Relaxed structures from a DFT study of one He atom in amorphous Ta2O5

They can include metastable forms, forms that only their symmetry keeps from distorting, and reference structures, such as a clean host or a free molecule. Many lattices were held, and may come from another functional. Learned potentials proposed many of the starting structures, and made any amorphous part.

A cell of the film with one added He (1 He, 75 O and 30 Ta atoms), relaxed in r2SCAN+rVV10:
106
Lattice="11.4141 -0.3485 -0.2164 -0.3485 11.3218 0.1298 -0.2164 0.1297 11.1286" pbc="T T T"
O 3.327 2.276 -0.009
O 9.566 10.367 0.014
O 10.355 6.477 0.137
O 8.628 4.298 0.251
Ta 5.006 10.032 0.525
Ta 0.334 0.056 0.555
Ta 8.568 0.562 0.553
O 6.136 5.512 0.695
O 6.854 10.736 1.039
O -0.081 3.705 1.15
Ta 6.911 3.811 1.325
Ta 10.354 4.915 1.31
O 7.809 2.054 1.367
O 8.654 8.274 1.436
O 10.302 0.764 1.522
O 5.207 3.036 1.528
O 4.619 -0.11 1.824
O 5.074 8.6 1.826
O 1.498 1.684 1.925
Ta 3.359 2.592 1.913
O 2.767 4.316 2.134
O 0.571 5.927 2.261
O 0.566 10.462 2.251
Ta -0.05 2.522 2.77
O 9.882 3.52 2.797
O 9.273 5.941 2.79
Ta 2.375 6.058 2.934
O 2.152 7.974 2.851
O 7.252 4.311 3.04
O 10.846 8.041 3.029
O 4.262 6.377 3.053
Ta 8.998 7.896 3.321
O 3.778 1.826 3.555
Ta 5.295 7.957 3.561
O 7.087 7.49 3.729
Ta 1.104 9.327 3.683
Ta 4.61 0.02 3.752
O 8.756 9.832 3.838
O 2.592 10.431 4.032
O 10.683 1.019 4.051
O 0.88 3.436 4.139
O 5.382 9.819 4.075
Ta 8.875 4.517 4.217
O 6.271 1.085 4.279
O 2.037 5.762 4.745
O 8.446 2.844 4.958
O 10.568 4.838 5.112
O -0.072 10.2 5.097
Ta 9.628 10.878 5.086
O 4.161 7.907 5.216
O 9.511 7.58 5.26
O 7.89 5.466 5.551
O 1.308 8.175 5.621
Ta 7.022 1.894 5.726
O 4.256 0.057 5.819
Ta 0.811 4.345 5.87
O 8.627 0.531 6.043
O 5.672 3.155 6.143
O 2.525 3.292 6.212
Ta 2.929 6.981 6.233
He 1.526 0.805 6.28
O 4.141 5.453 6.324
Ta -0.276 8.838 6.695
O 9.848 9.876 6.764
Ta 8.623 6.623 6.851
Ta 4.087 3.702 7.045
O 7.362 7.903 7.126
O -0.051 3.357 7.163
O 1.519 5.675 7.199
O 6.517 0.707 7.269
O 10.384 7.049 7.515
O 7.992 2.646 7.73
Ta 4.4 11.235 7.659
O 5.198 9.527 7.879
O 3.105 7.402 8.047
Ta 8.531 0.692 8.09
O 4.261 1.84 8.125
O 0.785 9.394 8.107
O 10.331 0.977 8.193
O 8.217 5.353 8.297
O 1.771 2.007 8.693
O 7.684 10.305 8.73
O 2.759 10.766 8.67
O 3.853 4.581 8.762
Ta 6.612 8.664 8.84
Ta 0.106 2.86 9.075
O 5.852 6.81 9.11
Ta 2.119 6.033 9.212
Ta 8.157 3.783 9.293
O 9.983 3.551 9.46
O 1.076 4.516 9.566
O 8.395 8.029 9.641
Ta 3.168 1.225 9.706
O 8.169 1.463 9.945
O 1.235 7.521 9.925
Ta 1.637 9.453 9.855
O 6.274 3.866 9.968
Ta 5.125 5.488 10.134
O 4.86 0.272 10.19
O 5.921 9.08 10.507
O -0.003 1.752 10.644
O 3.375 6.055 10.678
O 1.526 11.307 10.785
O 3.205 9.259 10.868
O -0.098 9.579 10.887
Ta 9.507 8.36 11.032

A cell of the film with one added He (1 He, 75 O and 30 Ta atoms), relaxed in r2SCAN+rVV10:
106
Lattice="11.4141 -0.3485 -0.2164 -0.3485 11.3218 0.1298 -0.2164 0.1297 11.1286" pbc="T T T"
Ta 9.728 8.24 -0.088
O 3.326 2.282 -0.022
O 9.568 10.377 0.013
O 10.359 6.486 0.143
O 8.632 4.305 0.255
Ta 5.001 10.041 0.529
Ta 0.34 0.062 0.561
Ta 8.568 0.562 0.557
O 6.132 5.515 0.698
O -0.075 3.717 1.149
O 6.849 10.744 1.053
Ta 6.909 3.814 1.321
Ta 10.349 4.922 1.309
O 7.811 2.06 1.365
O 10.302 0.773 1.523
O 5.205 3.04 1.521
O 8.667 8.29 1.451
O 4.603 -0.1 1.813
O 5.069 8.583 1.799
O 1.499 1.679 1.92
Ta 3.357 2.595 1.902
O 2.756 4.315 2.124
O 0.569 5.939 2.259
O 0.554 10.453 2.253
Ta -0.045 2.532 2.764
O 9.882 3.525 2.793
O 9.273 5.95 2.793
Ta 2.366 6.056 2.932
O 2.166 7.978 2.869
O 7.249 4.321 3.034
O 4.26 6.357 3.037
O 10.85 8.041 3.058
Ta 8.996 7.905 3.336
O 3.781 1.841 3.548
Ta 5.282 7.94 3.536
O 7.082 7.507 3.728
Ta 1.105 9.328 3.693
Ta 4.597 0.029 3.75
O 8.777 9.846 3.846
O 10.7 1.033 4.05
O 5.329 9.806 4.023
O 2.571 10.461 4.032
O 0.882 3.45 4.129
Ta 8.873 4.521 4.212
O 6.271 1.062 4.295
O 2.033 5.762 4.743
O 8.437 2.846 4.942
O 10.563 4.838 5.116
O -0.051 10.222 5.118
Ta 9.65 10.895 5.093
O 4.167 7.892 5.207
O 9.502 7.584 5.271
O 7.887 5.46 5.551
O 1.308 8.178 5.626
Ta 7.026 1.894 5.729
O 4.261 0.04 5.82
He 6.915 9.814 5.84
Ta 0.807 4.341 5.871
O 8.658 0.564 6.049
O 5.669 3.148 6.14
O 2.514 3.278 6.213
Ta 2.93 6.977 6.228
O 4.133 5.442 6.317
Ta -0.279 8.839 6.702
O 9.841 9.874 6.766
Ta 8.633 6.598 6.86
Ta 4.081 3.693 7.039
O -0.06 3.353 7.162
O 1.517 5.671 7.195
O 7.362 7.852 7.164
O 6.523 0.693 7.263
O 10.393 7.042 7.519
O 7.986 2.64 7.732
Ta 4.403 11.227 7.663
O 5.196 9.518 7.891
O 3.108 7.392 8.043
Ta 8.535 0.685 8.091
O 4.263 1.835 8.119
O 0.78 9.395 8.113
O 10.335 0.968 8.207
O 8.224 5.335 8.307
O 1.767 1.99 8.677
O 7.69 10.292 8.711
O 2.756 10.762 8.667
O 3.855 4.572 8.757
Ta 6.612 8.656 8.855
Ta 0.108 2.854 9.073
O 5.842 6.807 9.127
Ta 2.118 6.031 9.209
Ta 8.156 3.767 9.302
O 9.981 3.535 9.467
O 1.076 4.511 9.558
Ta 3.166 1.224 9.699
O 8.392 8.03 9.66
O 8.163 1.457 9.946
O 1.237 7.521 9.923
Ta 1.637 9.455 9.857
O 6.276 3.857 9.986
Ta 5.119 5.478 10.14
O 4.862 0.269 10.174
O 5.931 9.093 10.516
O 0.012 1.759 10.65
O 3.368 6.042 10.679
O 1.532 11.308 10.79
O 3.208 9.259 10.863
O -0.095 9.583 10.889

A cell of the film with one added He (1 He, 75 O and 30 Ta atoms), relaxed in r2SCAN+rVV10:
106
Lattice="11.4141 -0.3485 -0.2164 -0.3485 11.3218 0.1298 -0.2164 0.1297 11.1286" pbc="T T T"
O 3.338 2.271 -0.032
O 9.583 10.345 0.006
O 10.369 6.457 0.126
O 8.638 4.277 0.236
Ta 0.353 0.039 0.549
Ta 8.588 0.535 0.539
Ta 5.018 10.02 0.515
O 6.135 5.476 0.697
O 6.868 10.719 1.028
O -0.075 3.682 1.132
Ta 6.926 3.776 1.313
Ta 10.365 4.894 1.297
O 7.837 2.03 1.358
O 8.671 8.254 1.428
O 10.319 0.739 1.514
O 5.226 2.992 1.528
O 4.635 -0.119 1.814
O 5.091 8.601 1.822
O 1.506 1.662 1.894
Ta 3.369 2.568 1.894
O 2.792 4.297 2.117
O 0.582 5.899 2.249
O 0.581 10.445 2.249
Ta -0.036 2.502 2.754
O 9.899 3.498 2.785
O 9.287 5.922 2.78
O 2.142 7.953 2.827
Ta 2.388 6.041 2.913
O 7.282 4.283 3.021
O 4.265 6.397 3.021
O 10.858 8.024 3.032
Ta 9.01 7.876 3.314
O 3.757 1.791 3.539
Ta 5.312 7.957 3.557
Ta 4.623 0.007 3.742
O 7.099 7.473 3.722
Ta 1.117 9.307 3.677
O 8.778 9.815 3.831
O 10.699 1.007 4.042
He 4.892 4.16 4.018
O 2.626 10.385 4.021
O 0.905 3.415 4.115
O 5.413 9.816 4.073
Ta 8.899 4.498 4.208
O 6.265 1.097 4.276
O 2.065 5.74 4.727
O 8.464 2.829 4.956
O 10.595 4.816 5.092
O -0.042 10.198 5.101
Ta 9.648 10.863 5.078
O 4.176 7.891 5.208
O 9.522 7.562 5.254
O 7.91 5.447 5.539
O 1.319 8.151 5.614
Ta 7.039 1.881 5.726
O 4.26 0.042 5.811
Ta 0.837 4.317 5.852
O 8.636 0.51 6.029
O 5.704 3.143 6.182
O 2.546 3.261 6.197
Ta 2.944 6.958 6.222
O 4.156 5.432 6.324
Ta -0.262 8.819 6.688
Ta 8.635 6.604 6.843
O 9.856 9.854 6.754
Ta 4.1 3.68 7.048
O -0.035 3.335 7.143
O 7.368 7.879 7.119
O 1.536 5.649 7.183
O 6.529 0.68 7.259
O 10.395 7.03 7.508
Ta 4.41 11.214 7.649
O 8.008 2.62 7.722
O 5.208 9.506 7.872
O 3.115 7.379 8.038
Ta 8.542 0.666 8.079
O 4.273 1.818 8.117
O 0.795 9.375 8.103
O 10.342 0.955 8.171
O 8.228 5.331 8.286
O 1.778 1.974 8.67
O 7.696 10.28 8.723
O 2.771 10.743 8.661
O 3.859 4.559 8.76
Ta 6.622 8.642 8.834
Ta 0.117 2.835 9.055
O 5.866 6.788 9.114
Ta 2.129 6.01 9.201
Ta 8.169 3.762 9.282
O 9.995 3.529 9.443
O 1.088 4.491 9.548
O 8.407 8.01 9.633
Ta 3.177 1.206 9.694
Ta 1.651 9.432 9.849
O 8.184 1.439 9.933
O 1.247 7.501 9.915
O 6.284 3.843 9.957
Ta 5.133 5.464 10.132
O 4.87 0.258 10.178
O 5.933 9.063 10.5
O 0.004 1.725 10.623
O 3.382 6.034 10.67
O 1.544 11.289 10.782
O 3.22 9.239 10.86
O -0.08 9.559 10.884
Ta 9.522 8.341 11.022

A cell of the film with one added He (1 He, 75 O and 30 Ta atoms), relaxed in r2SCAN+rVV10:
106
Lattice="11.4141 -0.3485 -0.2164 -0.3485 11.3218 0.1298 -0.2164 0.1297 11.1286" pbc="T T T"
Ta 9.722 8.246 -0.091
O 3.319 2.299 -0.018
O 9.569 10.386 0.001
O 8.656 4.383 0.22
O 10.388 6.516 0.153
Ta 8.588 0.58 0.522
Ta 0.342 0.064 0.562
Ta 4.986 10.026 0.556
O 6.153 5.571 0.672
O 6.839 10.801 1.028
O -0.071 3.728 1.145
O 7.904 2.145 1.266
Ta 6.925 3.862 1.269
Ta 10.361 4.936 1.305
O 8.659 8.299 1.449
O 10.313 0.771 1.522
O 5.215 3.093 1.474
O 5.154 8.562 1.819
O 1.515 1.714 1.931
Ta 3.366 2.629 1.892
O 4.169 11.078 1.987
O 2.772 4.344 2.14
He 6.302 1.139 2.32
O 0.587 5.954 2.254
O 0.569 10.478 2.264
Ta -0.045 2.539 2.765
O 9.894 3.542 2.786
O 9.285 5.96 2.792
Ta 2.372 6.083 2.945
O 2.175 8.005 2.876
O 7.263 4.343 2.993
O 10.848 8.052 3.045
O 4.268 6.375 3.058
Ta 8.991 7.907 3.331
O 3.843 1.826 3.5
Ta 5.304 7.943 3.565
Ta 1.086 9.334 3.697
Ta 4.565 -0.006 3.809
O 7.098 7.487 3.76
O 8.755 9.845 3.847
O 10.682 1.038 4.048
O 0.881 3.452 4.135
O 5.361 9.811 4.065
O 2.538 10.469 4.108
Ta 8.863 4.52 4.202
O 6.184 1.032 4.504
O 2.024 5.778 4.751
O 8.409 2.835 4.89
O 10.554 4.83 5.115
O -0.076 10.225 5.118
Ta 9.627 10.9 5.09
O 4.152 7.904 5.22
O 9.515 7.593 5.265
O 7.89 5.464 5.546
O 1.292 8.186 5.637
Ta 7.031 1.945 5.815
O 4.215 0.005 5.867
Ta 0.803 4.35 5.873
O 8.635 0.555 6.054
O 5.683 3.215 6.207
O 2.511 3.282 6.208
Ta 2.914 6.994 6.242
O 4.113 5.458 6.338
Ta -0.285 8.859 6.714
Ta 8.625 6.628 6.842
O 9.832 9.894 6.774
Ta 4.063 3.709 7.061
O 7.367 7.902 7.129
O -0.057 3.359 7.167
O 1.508 5.678 7.207
O 6.521 0.709 7.333
O 10.379 7.064 7.524
O 8.021 2.65 7.709
Ta 4.411 11.223 7.692
O 5.205 9.517 7.891
Ta 8.556 0.661 8.089
O 4.256 1.841 8.138
O 3.088 7.412 8.058
O 0.774 9.412 8.129
O 10.353 0.966 8.207
O 8.225 5.352 8.285
O 1.767 1.986 8.684
O 7.711 10.282 8.734
O 2.765 10.758 8.699
O 3.841 4.58 8.778
Ta 6.616 8.655 8.861
Ta 0.117 2.855 9.074
O 5.838 6.806 9.081
Ta 2.108 6.042 9.22
Ta 8.17 3.789 9.282
O 9.987 3.542 9.463
O 1.08 4.514 9.57
Ta 3.171 1.225 9.713
O 8.391 8.007 9.657
O 8.171 1.464 9.909
O 1.221 7.525 9.937
Ta 1.638 9.455 9.871
O 6.293 3.883 9.988
Ta 5.119 5.503 10.128
O 4.852 0.276 10.219
O 5.927 9.083 10.515
O 0.012 1.763 10.657
O 3.373 6.073 10.679
O 1.535 11.309 10.805
O 3.208 9.24 10.883
O -0.097 9.592 10.899

A cell of the film with one added He (1 He, 75 O and 30 Ta atoms), relaxed in r2SCAN+rVV10:
106
Lattice="10.9757 0.3254 0.1783 0.3258 10.6961 0.3065 0.1779 0.3026 11.4036" pbc="T T T"
Ta 8.61 6.43 0.333
O 10.543 2.431 0.429
O 1.094 4.46 0.43
O 1.534 10.518 0.365
O 7.236 2.152 0.617
Ta 4.277 6.013 0.767
O 10.352 6.899 1.134
O 3.378 4.553 1.403
O 2.308 7.068 1.421
O 7.529 7.626 1.444
O 6.612 10.234 1.365
Ta 0.414 0.716 1.545
O 9.362 0.716 1.622
O 4.717 1.632 1.706
O 7.944 5.136 1.747
O 1.686 2.043 1.788
Ta 5.988 8.607 1.944
O 4.059 9.067 2.14
Ta 1.774 3.88 2.244
O 5.088 6.551 2.514
Ta 2.457 8.353 2.864
O 1.53 9.954 2.884
O 11.016 4.836 2.969
O 6.81 1.139 3.436
O 3.346 3.114 3.407
Ta 8.672 1.03 3.454
Ta 5.101 2.071 3.514
O 8.712 3.006 3.486
O 6.104 3.674 3.472
Ta 7.825 4.616 3.487
O 0.738 7.428 3.533
O 10.739 1.391 3.6
O 2.123 5.151 3.784
O 6.119 8.64 3.881
O 9.054 9.846 4.247
O 9.19 5.918 4.267
Ta 11.203 6.149 4.411
O 3.355 7.73 4.371
O 4.716 0.264 4.639
Ta 4.966 6.632 4.593
O 1.223 2.75 4.679
O 6.826 5.938 4.726
Ta 2.76 3.8 5.218
Ta 0.263 1.151 5.348
O 9.117 1.114 5.401
O 4.387 2.514 5.359
O 4.122 5.214 5.415
Ta 6.091 9.383 5.711
O 2.085 0.629 5.876
O 1.015 5.098 5.935
O 10.283 7.176 6.039
O 8.499 4.329 6.128
O 5.305 7.677 6.105
O 7.915 8.317 6.053
O 11.21 10.184 6.122
Ta 8.381 6.348 6.154
Ta 9.366 9.854 6.151
Ta 3.839 0.942 6.445
O 7.347 10.66 6.47
He 2.474 8.819 6.754
O 10.624 2.541 6.912
O 2.869 3.091 7.066
O 4.85 9.89 7.143
O 6.939 6.231 7.435
O 8.177 2.107 7.608
Ta 0.323 6.093 7.579
O 2.3 6.51 7.596
O 5.341 1.666 7.713
Ta 9.286 3.687 7.795
O 9.376 5.835 7.835
Ta 6.99 0.78 8.065
O 10.911 8.229 8.234
O 9.103 10.202 8.153
O 3.126 0.944 8.373
O 11.152 4.491 8.489
O 4.714 4.609 8.479
O 0.707 10.569 8.846
Ta 3.453 2.85 8.944
O 7.646 4.133 8.944
Ta 3.451 6.019 8.923
O 4.998 7.208 8.992
O 6.674 9.662 9.047
Ta 6.498 5.531 9.12
O 2.484 4.404 9.549
O 3.262 9.273 9.56
Ta 10.273 9.467 9.57
O 9.775 2.864 9.658
O 0.672 6.069 9.701
O 7.199 1.254 9.948
O 1.771 2.188 9.851
Ta 5.128 9.08 9.879
Ta 2.143 10.801 9.911
Ta 0.339 3.901 10.276
O 7.528 6.546 10.314
O 4.699 2.6 10.359
O 9.286 8.232 10.518
O 0.889 8.627 10.595
O 3.101 6.676 10.693
O 5.061 10.713 10.89
O 9.769 10.875 10.864
O 9.74 5.131 10.997
O 5.44 5.366 10.972
Ta 9.003 1.87 11.134
Ta 1.132 6.948 11.363
Ta 5.783 1.453 11.464
O 5.354 8.132 11.566

A cell of the film with one added He (1 He, 75 O and 30 Ta atoms), relaxed in r2SCAN+rVV10:
106
Lattice="10.9757 0.3254 0.1783 0.3258 10.6961 0.3065 0.1779 0.3026 11.4036" pbc="T T T"
Ta 8.606 6.41 0.329
O 10.55 2.436 0.421
O 1.104 4.447 0.418
O 1.524 10.53 0.365
O 7.224 2.168 0.609
Ta 4.282 6.014 0.762
O 10.358 6.838 1.121
O 3.387 4.55 1.395
O 2.314 7.064 1.417
O 7.526 7.608 1.45
O 6.617 10.231 1.358
Ta 0.404 0.723 1.551
O 9.345 0.775 1.642
O 4.714 1.622 1.708
O 7.945 5.116 1.741
O 1.685 2.039 1.797
Ta 5.994 8.604 1.944
He 9.907 9.046 1.949
O 4.063 9.068 2.142
Ta 1.782 3.879 2.235
O 5.084 6.551 2.514
Ta 2.461 8.351 2.859
O 1.515 9.942 2.868
O 11.023 4.822 2.971
O 6.811 1.141 3.444
O 3.345 3.112 3.402
Ta 8.674 1.037 3.483
Ta 5.099 2.067 3.514
O 8.714 3.012 3.522
O 6.101 3.672 3.471
Ta 7.82 4.616 3.488
O 0.74 7.416 3.522
O 10.746 1.382 3.618
O 2.127 5.145 3.78
O 6.123 8.642 3.882
O 9.191 5.918 4.262
O 9.052 9.852 4.268
Ta 11.206 6.143 4.409
O 3.352 7.733 4.375
Ta 4.961 6.632 4.593
O 1.232 2.733 4.706
O 6.825 5.94 4.721
O 5.042 10.953 4.95
Ta 2.76 3.796 5.215
Ta 0.265 1.137 5.367
O 9.129 1.105 5.428
O 4.38 2.503 5.356
O 4.124 5.213 5.42
Ta 6.091 9.381 5.713
O 2.081 0.598 5.894
O 1.025 5.106 5.937
O 10.286 7.178 6.035
O 8.5 4.33 6.125
Ta 8.382 6.346 6.15
O 5.307 7.674 6.105
O 7.916 8.313 6.062
O 11.216 10.164 6.138
Ta 9.372 9.841 6.173
Ta 3.835 0.932 6.449
O 7.345 10.656 6.476
O 10.626 2.536 6.926
O 2.869 3.086 7.063
O 4.844 9.88 7.147
O 6.936 6.224 7.427
O 8.168 2.116 7.603
Ta 0.32 6.103 7.578
O 2.29 6.576 7.592
O 5.335 1.667 7.713
Ta 9.286 3.689 7.793
O 9.374 5.839 7.831
Ta 6.988 0.786 8.067
O 10.869 8.23 8.244
O 9.098 10.214 8.169
O 3.127 0.948 8.379
O 11.151 4.498 8.478
O 4.71 4.621 8.471
Ta 3.458 2.859 8.939
O 7.647 4.133 8.946
Ta 3.446 6.039 8.904
O 0.699 10.569 8.864
O 4.999 7.213 8.99
Ta 6.496 5.531 9.114
O 6.668 9.667 9.05
O 2.481 4.417 9.52
O 9.778 2.859 9.649
O 3.253 9.277 9.569
Ta 10.261 9.471 9.594
O 0.671 6.072 9.695
O 1.774 2.2 9.849
O 7.198 1.257 9.948
Ta 5.123 9.086 9.88
Ta 2.142 10.812 9.917
Ta 0.343 3.898 10.264
O 7.535 6.549 10.299
O 4.698 2.608 10.36
O 9.275 8.244 10.551
O 0.875 8.621 10.611
O 3.105 6.671 10.685
O 5.054 10.719 10.891
O 9.765 10.884 10.89
O 9.735 5.118 10.979
O 5.453 5.368 10.973
Ta 8.998 1.887 11.137
Ta 1.137 6.937 11.36
Ta 5.78 1.456 11.464
O 5.354 8.136 11.565

A cell of the film with one added He (1 He, 75 O and 30 Ta atoms), relaxed in r2SCAN+rVV10:
106
Lattice="10.9757 0.3254 0.1783 0.3258 10.6961 0.3065 0.1779 0.3026 11.4036" pbc="T T T"
Ta 8.611 6.432 0.331
O 10.543 2.436 0.436
O 1.096 4.466 0.425
O 1.531 10.524 0.37
O 7.235 2.155 0.618
Ta 4.283 6.019 0.762
O 10.356 6.897 1.132
O 3.381 4.558 1.39
O 2.312 7.073 1.418
O 7.531 7.623 1.446
O 6.612 10.235 1.361
Ta 0.411 0.718 1.554
O 9.36 0.72 1.63
O 4.717 1.629 1.704
O 7.942 5.129 1.738
O 1.685 2.046 1.793
Ta 5.992 8.608 1.945
O 4.064 9.066 2.144
Ta 1.78 3.884 2.235
O 5.091 6.548 2.511
Ta 2.461 8.352 2.866
O 1.534 9.953 2.885
O 11.017 4.824 2.972
O 6.809 1.137 3.445
O 3.346 3.124 3.396
Ta 8.672 1.027 3.464
Ta 5.096 2.068 3.511
O 8.713 3.003 3.489
O 6.105 3.667 3.477
Ta 7.829 4.615 3.48
O 0.74 7.423 3.526
O 10.74 1.385 3.612
O 2.119 5.148 3.782
O 6.127 8.632 3.881
O 9.187 5.933 4.249
O 9.055 9.841 4.252
Ta 11.201 6.148 4.407
O 3.358 7.726 4.375
Ta 4.968 6.623 4.59
O 1.231 2.726 4.705
O 6.828 5.923 4.729
O 5.042 10.941 4.948
Ta 2.75 3.796 5.217
O 4.346 2.48 5.346
Ta 0.259 1.132 5.365
O 9.12 1.103 5.412
O 4.124 5.205 5.411
Ta 6.088 9.375 5.711
O 2.073 0.591 5.899
O 1.017 5.102 5.935
O 10.285 7.177 6.034
O 8.56 4.336 6.113
O 5.313 7.662 6.103
O 7.919 8.31 6.055
O 11.211 10.162 6.128
Ta 8.388 6.344 6.15
Ta 9.366 9.838 6.157
He 6.154 3.783 6.43
Ta 3.83 0.915 6.452
O 7.344 10.65 6.472
O 10.627 2.519 6.934
O 2.869 3.102 7.071
O 4.837 9.863 7.146
O 6.945 6.221 7.428
O 8.166 2.125 7.601
Ta 0.324 6.103 7.578
O 2.298 6.561 7.59
O 5.338 1.643 7.701
Ta 9.298 3.691 7.799
O 9.379 5.845 7.841
Ta 6.997 0.782 8.063
O 10.89 8.235 8.232
O 9.103 10.215 8.156
O 3.121 0.951 8.379
O 11.157 4.495 8.486
O 4.711 4.622 8.483
Ta 3.448 2.861 8.943
O 7.655 4.141 8.945
Ta 3.447 6.037 8.912
O 0.704 10.575 8.855
O 5.003 7.212 8.99
O 6.674 9.665 9.049
Ta 6.5 5.535 9.119
O 2.479 4.418 9.539
O 3.26 9.278 9.561
Ta 10.271 9.474 9.575
O 9.78 2.864 9.661
O 0.673 6.079 9.697
O 7.198 1.26 9.946
O 1.77 2.198 9.858
Ta 5.128 9.085 9.877
Ta 2.143 10.806 9.918
Ta 0.342 3.904 10.275
O 7.533 6.554 10.307
O 4.701 2.606 10.353
O 9.286 8.24 10.526
O 0.889 8.633 10.595
O 3.105 6.683 10.687
O 5.057 10.718 10.888
O 9.765 10.879 10.872
O 9.741 5.134 10.993
O 5.452 5.37 10.974
Ta 9.004 1.876 11.141
Ta 1.136 6.953 11.361
Ta 5.782 1.456 11.458
O 5.357 8.138 11.565

A cell of the film with one added He (1 He, 75 O and 30 Ta atoms), relaxed in r2SCAN+rVV10:
106
Lattice="10.9757 0.3254 0.1783 0.3258 10.6961 0.3065 0.1779 0.3026 11.4036" pbc="T T T"
Ta 8.602 6.433 0.338
O 1.536 10.556 0.336
O 10.53 2.437 0.425
O 1.094 4.458 0.423
O 7.224 2.168 0.615
Ta 4.273 6.013 0.759
O 10.349 6.891 1.139
O 3.384 4.537 1.373
O 2.312 7.034 1.424
O 7.508 7.62 1.449
O 6.596 10.234 1.363
Ta 0.387 0.712 1.526
O 9.34 0.733 1.63
O 4.722 1.631 1.712
O 1.671 2.033 1.784
O 7.948 5.131 1.753
Ta 5.972 8.61 1.948
Ta 1.787 3.867 2.234
O 4.036 9.073 2.153
O 5.07 6.554 2.511
O 1.41 9.857 2.781
Ta 2.44 8.322 2.853
O 11.024 4.809 2.971
He 2.791 0.559 3.392
O 6.827 1.137 3.433
O 3.364 3.126 3.393
Ta 8.688 1.022 3.478
Ta 5.119 2.071 3.517
O 8.727 2.999 3.506
O 6.115 3.669 3.479
Ta 7.836 4.61 3.493
O 0.732 7.393 3.534
O 10.766 1.363 3.609
O 2.128 5.139 3.779
O 6.11 8.639 3.889
O 9.194 5.909 4.266
O 9.066 9.837 4.266
Ta 11.206 6.121 4.415
O 3.342 7.73 4.381
Ta 4.958 6.639 4.594
O 4.77 0.262 4.678
O 1.248 2.723 4.69
O 6.824 5.938 4.717
Ta 2.77 3.796 5.211
O 4.378 2.5 5.35
Ta 0.279 1.135 5.364
O 9.145 1.096 5.423
O 4.128 5.213 5.418
Ta 6.107 9.372 5.728
O 2.097 0.604 5.912
O 1.029 5.094 5.942
O 10.287 7.168 6.037
O 8.496 4.323 6.123
O 5.306 7.669 6.112
O 7.924 8.306 6.061
O 11.237 10.161 6.13
Ta 8.378 6.339 6.151
Ta 9.392 9.83 6.169
Ta 3.858 0.931 6.46
O 7.372 10.645 6.481
O 10.636 2.546 6.913
O 2.881 3.098 7.064
O 4.86 9.874 7.167
O 6.936 6.225 7.428
O 8.191 2.106 7.609
Ta 0.32 6.101 7.575
O 2.287 6.582 7.595
O 5.367 1.66 7.693
Ta 9.291 3.687 7.791
O 9.373 5.833 7.83
Ta 7.009 0.774 8.066
O 10.875 8.23 8.236
O 9.115 10.208 8.163
O 3.152 0.968 8.387
O 11.151 4.499 8.483
O 4.709 4.632 8.471
O 0.707 10.573 8.848
Ta 3.451 2.886 8.941
O 7.643 4.132 8.941
Ta 3.451 6.056 8.903
O 5.007 7.224 8.989
Ta 6.5 5.533 9.118
O 6.687 9.666 9.065
O 2.479 4.44 9.527
O 3.258 9.287 9.553
Ta 10.276 9.471 9.591
O 9.771 2.872 9.653
O 0.651 6.076 9.7
O 1.764 2.221 9.834
Ta 5.126 9.094 9.876
Ta 2.152 10.827 9.896
O 7.201 1.263 9.952
Ta 0.33 3.909 10.27
O 7.535 6.551 10.306
O 4.698 2.618 10.355
O 9.278 8.248 10.543
O 0.885 8.622 10.605
O 3.099 6.689 10.681
O 5.053 10.728 10.885
O 9.769 10.887 10.873
O 9.729 5.132 10.998
O 5.447 5.376 10.965
Ta 8.987 1.884 11.131
Ta 1.125 6.938 11.362
Ta 5.776 1.463 11.461
O 5.336 8.145 11.567
